Relaxed crystal structures

Nd3CuSi3 (Imm2), relaxed in PBEsol:
{"group": "Imm2", "cell": {"a": 3.974, "b": 4.275, "c": 17.969}, "sites": [["Nd", "2a", 0, 0, 0], ["Nd", "2a", 0, 0, 0.3676], ["Nd", "2b", 0, 0.5, 0.6822], ["Cu", "2b", 0, 0.5, 0.2508], ["Si", "2a", 0, 0, 0.5441], ["Si", "2a", 0, 0, 0.8198], ["Si", "2b", 0, 0.5, 0.1241]]}
